Relaxed structures: amorphous Zr79Y21 oxide

A learned potential made each cell by melting and quenching, and DFT then relaxed it at 0 K.

A cell of the glass, with its volume free (O63Y6Zr27), relaxed in r2SCAN+rVV10:
96
Lattice="10.5675 0 0 0 10.5675 0 0 0 10.5675" pbc="T T T"
O 1.309 9.013 0.18
O 6.618 8.056 0.382
O 4.485 9.793 0.46
O 5.642 5.201 0.689
O 9.213 7.377 0.798
Zr 3.498 5.124 0.914
O 8.165 10.114 0.949
O 2.598 1.03 1.004
O 10.191 1.236 0.981
O 6.17 1.119 1.091
O 4.364 3.042 1.109
O 8.126 2.992 1.132
Y 10.461 3.51 1.13
Zr 2.941 8.522 1.135
O 1.987 6.582 1.622
Zr 6.16 9.624 1.707
O 1.987 3.841 1.781
Zr 6.321 3.534 1.875
O 10.269 5.324 2.51
Zr 8.842 1.126 2.612
Zr 8.772 6.711 2.633
O 4.675 8.377 2.603
Zr 3.157 2.166 2.654
O 2.188 9.098 2.933
O 7.173 5.116 3.012
O 3.872 5.509 3.004
O 4.632 0.5 3.16
O 7.074 7.861 3.177
O 10.082 2.658 3.297
O 7.135 10.477 3.416
Zr 1.616 5.431 3.45
O 9.553 8.347 3.458
O 7.474 2.459 3.644
O 4.937 2.97 3.682
Zr 5.457 6.599 3.666
O 2.415 3.472 4.119
O 9.598 0.256 4.201
O 2.137 0.872 4.156
Zr 3.726 9.519 4.155
Y 0.67 9.381 4.441
Zr 5.952 1.307 4.6
Zr 8.701 3.984 4.596
O 1.029 7.059 4.568
Zr 8.122 9.149 4.665
O 0.259 4.432 4.927
O 8.824 6.071 4.913
O 4.25 7.708 4.911
Zr 0.862 2.271 5.101
O 5.427 5.49 5.388
Zr 3.985 3.984 5.455
O 4.87 10.356 5.723
O 2.62 5.51 5.768
O 6.791 8.238 5.846
O 7.418 0.293 6.035
O 9.556 2.534 5.983
O 2.414 9.169 6.011
O 5.193 2.365 6.232
O 7.483 4.018 6.219
Zr 0.213 6.045 6.181
O 9.662 9.038 6.243
O 0.598 0.586 6.477
O 2.43 2.662 6.478
Zr 3.265 7.268 6.597
Y 7.277 6.281 6.698
Y 3.204 0.645 7.078
Zr 9.127 0.847 7.055
Zr 6.161 9.482 7.447
O 0.734 4.472 7.484
O 9.248 5.842 7.506
O 1.413 7.236 7.534
O 4.212 4.254 7.672
Zr 0.585 9.166 7.735
Zr 6.177 3.4 7.786
O 4.757 7.629 7.881
O 8.319 2.447 8.268
Zr 2.347 3.688 8.394
Zr 9.592 4.088 8.448
O 4.852 0.077 8.453
O 7.171 7.82 8.501
O 6.62 5.191 8.586
O 2.055 10.171 8.617
O 7.592 10.314 8.627
O 10.018 0.1 8.885
O 10.006 8.032 8.962
O 2.96 1.909 9.121
O 5.965 2.354 9.443
O 0.491 2.692 9.433
Zr 5.728 6.745 9.69
O 2.246 5.048 9.864
Zr 8.416 8.704 9.95
Zr 1.124 0.755 10.099
Y 7.902 1.363 10.16
O 9.8 4.96 10.166
Zr 4.495 1.142 10.309
Y 0.553 6.759 10.353
O 3.906 7.017 10.548

A cell of the glass, with its volume free (O66Y8Zr27), relaxed in r2SCAN+rVV10:
101
Lattice="10.9365 0 0 0 10.9365 0 0 0 10.9365" pbc="T T T"
O 4.734 4.948 0.035
Zr 5.533 0.286 0.14
Zr 1.701 6.414 0.051
Zr 10.712 8.853 0.345
O 7.262 1.793 0.353
Y 9.23 5.419 0.511
Zr 8.523 0.302 0.754
O 10.365 3.391 0.927
Zr 1.435 3.046 0.964
Zr 5.142 6.743 1.038
O 0.032 7.056 1.092
Zr 5.756 3.473 1.263
O 1.642 4.931 1.444
O 3.992 0.081 1.471
O 7.287 6.564 1.575
O 1.275 9.654 1.57
O 3.511 3.173 1.803
O 9.488 9.589 1.846
O 3.184 6.925 1.923
O 5.373 8.543 1.909
O 9.865 1.123 2.047
O 6.986 10.786 2.068
O 7.545 3.864 2.29
O 1.493 1.679 2.44
Y 7.55 8.626 2.387
O 5.333 5.234 2.604
Y 3.345 9.051 2.555
O 5.594 2.002 2.721
Zr 9.379 3.002 2.772
O 9.715 5.075 2.813
Zr 0.378 10.857 2.901
Zr 3.615 1.446 2.951
Y 3.146 5.03 3.133
Zr 7.276 5.487 3.518
O 8.714 7.168 3.762
O 2.332 10.641 3.752
Zr 6.74 0.58 3.991
O 8.175 1.915 4.032
O 4.733 0.164 4.34
O 10.619 2.712 4.346
O 7.616 9.608 4.407
O 3.309 3.094 4.614
O 1.393 5.132 4.615
Zr 10.314 5.648 4.678
O 10.465 10.216 4.675
O 0.286 7.547 4.802
O 3.601 8.347 4.792
O 8.504 4.597 5.04
O 6.091 4.144 5.206
O 6.591 6.785 5.176
Zr 9.2 8.548 5.185
O 3.76 5.823 5.405
Zr 1.354 3.04 5.461
Zr 3.27 10.577 5.661
O 1.626 1.01 5.782
Zr 2.011 7.073 5.831
O 7.084 0.842 6.081
Y 8.824 2.479 6.073
Zr 4.504 4.03 6.19
Zr 5.015 7.583 6.192
O 9.262 6.697 6.261
O 10.741 4.036 6.484
O 1.828 9.141 6.59
Zr 0.287 10.538 6.601
Zr 7.547 5.543 6.745
O 4.284 1.088 6.901
O 4.457 9.488 6.943
O 9.828 9.148 7.101
O 10.076 1.075 7.342
O 2.314 3.367 7.295
O 0.932 6.26 7.293
O 5.569 5.863 7.381
Zr 6.001 10.867 7.437
O 7.69 3.666 7.594
O 3.463 7.199 7.611
O 6.762 8.877 7.553
O 4.879 3.645 8.308
Zr 0.763 4.423 8.34
Y 10.216 7.312 8.317
O 1.515 0.117 8.396
O 8.113 6.476 8.479
Y 3.463 1.857 8.816
Y 2.883 9.059 8.777
O 6.741 1.005 8.902
O 10.34 3.118 9.016
Zr 4.333 5.788 9.126
Zr 0.015 1.27 9.204
Zr 6.723 3.003 9.269
Zr 7.301 8.181 9.36
O 2.433 5.049 9.518
O 4.381 10.65 9.484
O 0.998 8.26 9.713
O 10.857 5.661 9.814
O 5.818 7.103 9.995
O 1.687 2.201 10.102
O 9.136 8.009 10.244
O 3.439 7.377 10.348
O 10.051 10.838 10.36
O 4.963 2.234 10.552
O 7.311 4.285 10.615
O 7.135 9.844 10.658

A cell of the glass, with its volume free (O63Y6Zr27), relaxed in r2SCAN+rVV10:
96
Lattice="10.5461 0 0 0 10.5461 0 0 0 10.5461" pbc="T T T"
O 1.39 8.925 0.264
O 1.505 5.656 0.395
Y 10.291 6.952 0.522
O 7.412 8.205 0.587
O 5.039 9.282 0.593
Zr 5.527 0.782 0.654
Zr 9.832 0.927 0.868
O 3.539 7.354 0.934
O 0.386 3.036 1.029
Zr 2.389 2.042 1.088
O 6.782 5.297 1.104
Zr 5.584 7.195 1.087
Zr 9.105 3.946 1.542
O 4.211 5.148 1.543
O 9.66 9.533 1.821
O 4.484 2.263 1.907
O 9.1 5.92 2.033
O 6.942 0.356 2.102
O 1.06 0.847 2.173
O 7.413 3.095 2.282
Zr 5.715 4.079 2.444
O 0.663 7.183 2.503
Zr 7.858 9.075 2.519
O 9.332 1.796 2.664
Y 2.413 5.917 2.662
Y 1.346 9.29 2.692
O 3.491 10.453 2.863
O 2.349 3.094 2.974
O 5.937 8.004 3.02
O 10.1 4.142 3.415
O 2.919 7.85 3.708
Zr 0.528 2.297 3.789
Zr 7.675 1.638 3.854
Zr 3.866 1.768 3.949
Zr 9.952 6.15 3.859
O 8.431 7.593 3.861
O 5.74 2.675 4.061
O 6.047 5.303 4.062
Zr 4.454 9.125 4.093
O 7.852 10.148 4.354
O 1.312 5.947 4.744
O 0.331 8.977 4.712
O 5.161 0.361 4.834
O 2.052 1.185 4.865
O 9.511 1.418 5.124
Zr 6.944 6.867 5.067
O 7.717 3.151 5.32
O 0.684 3.338 5.537
O 3.883 3.337 5.537
O 8.899 5.647 5.688
Zr 1.903 7.818 5.692
O 5.579 8.18 5.747
O 3.145 9.424 5.829
Zr 9.308 9.882 5.813
Zr 5.865 3.734 5.957
O 3.332 6.517 6.347
Zr 9.432 3.46 6.375
Y 2.244 4.51 6.489
O 8.398 8.122 6.524
O 6.146 5.673 6.641
Zr 2.15 0.658 6.839
Y 5.684 10.34 6.888
O 0.599 7.619 7.183
O 0.231 10.464 7.151
O 5.964 2.201 7.331
O 7.856 10.538 7.375
Zr 9.479 6.619 7.518
O 3.975 0.829 7.633
Zr 4.834 6.887 7.65
O 0.098 4.836 7.651
O 2.075 2.522 7.797
O 9.587 2.215 7.919
O 7.717 3.906 8.032
O 3.977 4.588 8.204
O 5.632 8.643 8.387
O 2.301 9.723 8.438
Zr 7.7 1.808 8.706
Zr 4.118 2.514 8.717
O 7.693 6.75 8.676
O 3.184 7.211 8.932
Zr 7.637 8.928 9.141
Zr 0.392 9.72 9.059
O 9.674 8.066 9.21
Y 0.377 3.312 9.331
O 6.548 0.244 9.54
Zr 7.228 5.052 9.592
O 5.405 6.204 9.724
O 9.037 10.43 9.777
O 5.81 2.692 9.976
O 0.823 1.052 10.054
Zr 3.331 5.504 10.146
Zr 3.304 8.967 10.053
O 2.766 3.424 10.188
O 9.262 5.009 10.184
O 3.606 0.837 10.366
O 8.638 2.424 10.492

A cell of the glass, with its volume free (O66Y8Zr27), relaxed in r2SCAN+rVV10:
101
Lattice="10.933 0 0 0 10.933 0 0 0 10.933" pbc="T T T"
Zr 0.121 3.352 0.301
Zr 6.883 9.054 0.316
Zr 4.565 6.537 0.489
Zr 8.927 0.712 0.6
O 3.047 0.978 0.734
O 9.063 3.776 0.742
Y 1.313 6.696 0.727
Zr 1.157 0.06 0.754
Y 8.205 5.968 0.814
Y 4.939 2.837 1.054
Zr 4.041 10.195 1.396
O 0.001 1.537 1.508
O 6.458 4.283 1.502
O 6.443 7.188 1.519
O 10.256 6.606 1.628
O 8.304 10.009 1.663
O 3.137 5.657 1.78
O 4.07 8.156 1.899
O 0.662 4.172 2.247
O 1.981 9.819 2.185
O 5.951 9.786 2.219
O 8.727 1.54 2.628
O 6.224 1.65 2.659
Zr 7.694 3.388 2.747
O 8.331 5.311 2.921
O 4.019 0.307 3.114
O 4.076 3.238 3.072
Zr 10.311 5.474 3.286
Zr 5.693 7.995 3.323
Zr 7.489 10.863 3.362
Zr 2.641 4.662 3.51
Y 10.844 1.982 3.822
O 7.35 8.885 4.2
Zr 2.686 10.057 4.226
Zr 4.922 1.821 4.314
O 9.681 3.735 4.444
O 1.128 5.998 4.368
O 1.766 3.041 4.452
O 1.012 0.178 4.567
O 6.813 3.296 4.641
O 6.343 6.554 4.641
O 3.959 5.511 4.843
O 4.489 8.928 4.773
O 8.931 0.071 4.866
O 9.592 6.308 5.089
O 6.371 0.52 5.166
O 1.92 8.5 5.278
O 3.647 0.509 5.547
O 9.933 8.69 5.53
Zr 5.845 4.787 5.616
Zr 8.016 7.601 5.678
O 10.327 1.596 6.047
O 4.591 3.106 6.048
Zr 0.435 7.273 5.971
Zr 10.848 10.432 6.169
Y 2.438 2.381 6.348
Y 3.912 7.256 6.267
Zr 8.168 1.073 6.431
Zr 9.522 4.494 6.361
O 7.669 5.468 6.637
Zr 5.182 10.155 6.616
O 6.069 8.143 6.85
O 0.537 3.591 7.105
O 10.559 5.928 7.364
O 8.785 2.875 7.493
O 5.221 5.583 7.536
O 2.112 6.604 7.481
O 1.395 0.799 7.562
O 0.522 8.95 7.592
O 3.626 9.017 7.581
O 6.957 10.838 7.569
O 9.565 0.052 7.741
O 8.438 7.874 7.675
O 4.598 0.528 8.022
Zr 10.703 1.932 8.211
O 2.813 3.617 8.254
O 6.531 2.733 8.426
Zr 1.114 5.031 8.53
Zr 6.878 6.892 8.523
Zr 4.762 3.847 8.681
Zr 2.137 8.372 8.848
Y 9.705 8.976 9.18
Zr 6.205 0.785 9.343
Y 2.904 0.947 9.328
O 10.284 4 9.318
Zr 8.167 3.355 9.612
O 7.497 5.249 9.634
O 0.477 7.445 9.771
O 9.487 1.75 9.888
O 4.609 2.167 9.938
O 1.055 1.914 10.024
O 5.7 7.67 9.962
O 2.181 9.959 10.149
O 7.813 10.439 10.065
O 3.061 7.254 10.339
O 4.686 4.753 10.432
O 8.244 7.776 10.372
O 1.385 4.822 10.555
O 5.264 10.363 10.668
O 7.152 1.936 10.899
O 10.402 10.289 10.885
